Relaxed structures: Ta2NbFe8Ga

One point defect at a time was put into Ta2NbFe8Ga: Ta vacancy (next to 12 Fe, 3 Ga and 1 Nb); Ta vacancy (next to 12 Fe, 1 Ga and 3 Nb). The perfect cell has 36 atoms. Its lattice was held, and the atoms relaxed.

Ta2NbFe8Ga (P3m1), spin-polarized, relaxed in PBEsol (doubtful):
{"group": "P3m1", "cell": {"a": 4.681, "c": 7.734}, "sites": [["Fe", "1c", "2/3", "1/3", 0.4331], ["Fe", "1c", "2/3", "1/3", 0.9408], ["Fe", "3d", 0.009, 0.5045, 0.1909], ["Fe", "3d", 0.328, 0.164, 0.6922], ["Ga", "1b", "1/3", "2/3", 0.8838], ["Nb", "1a", 0, 0, 0.3725], ["Ta", "1a", 0, 0, 0.0004], ["Ta", "1b", "1/3", "2/3", 0.52]]}

A neutral Ta vacancy (next to 12 Fe, 3 Ga and 1 Nb) in Ta2NbFe8Ga (P3m1), 36-atom cell, spin-polarized, relaxed in PBEsol (doubtful):
35
Lattice="0 0 -7.7343 -7.0217 4.054 0 0 8.108 0" pbc="T T T"
Ta -2.338 4.051 -7.702
Ta -4.677 8.107 -7.702
Fe -2.358 1.361 -7.282
Fe -0.005 5.338 -7.274
Fe -4.625 5.444 -7.274
Ga -4.936 2.85 -6.911
Ga -7.01 6.473 -6.909
Ga -2.089 6.888 -6.909
Fe -2.341 2.727 -5.359
Fe -3.496 4.719 -5.366
Fe -1.196 4.724 -5.361
Fe -4.69 6.782 -5.361
Fe -5.835 8.776 -5.366
Fe -3.532 8.772 -5.359
Fe -1.143 0.66 -5.32
Fe -5.882 4.713 -5.296
Fe -0.001 6.791 -5.296
Ta -4.699 2.713 -4.039
Ta -7.02 6.748 -4.037
Ta -2.332 6.759 -4.037
Fe -2.344 1.353 -3.371
Fe -4.666 5.415 -3.365
Fe -0.001 5.387 -3.365
Nb -2.344 4.059 -2.888
Nb -4.687 8.108 -2.888
Nb -7.016 4.051 -2.69
Fe -3.546 2.047 -1.463
Fe -1.145 2.051 -1.486
Fe -4.672 4.023 -1.484
Fe -5.875 6.12 -1.498
Fe -3.485 6.094 -1.456
Fe -1.216 6.082 -1.498
Fe -7.02 8.078 -1.456
Fe -2.349 8.074 -1.486
Fe -5.82 10.143 -1.484

A neutral Ta vacancy (next to 12 Fe, 1 Ga and 3 Nb) in Ta2NbFe8Ga (P3m1), 36-atom cell, spin-polarized, relaxed in PBEsol (doubtful):
{"group": "P31m", "cell": {"a": 8.108, "c": 7.734}, "sites": [["Fe", "3c", 0, 0.1631, 0.1878], ["Fe", "3c", 0, 0.332, 0.9431], ["Fe", "3c", 0, 0.3386, 0.437], ["Fe", "3c", 0, 0.5027, 0.6935], ["Fe", "6d", 0.1669, 0.8316, 0.6907], ["Fe", "6d", 0.168, 0.5052, 0.1924], ["Ga", "1a", 0, 0, 0.8496], ["Ga", "2b", "1/3", "2/3", 0.8826], ["Nb", "3c", 0, 0.6911, 0.383], ["Ta", "2b", "1/3", "2/3", 0.5143], ["Ta", "3c", 0, 0.6693, 0.0015]]}
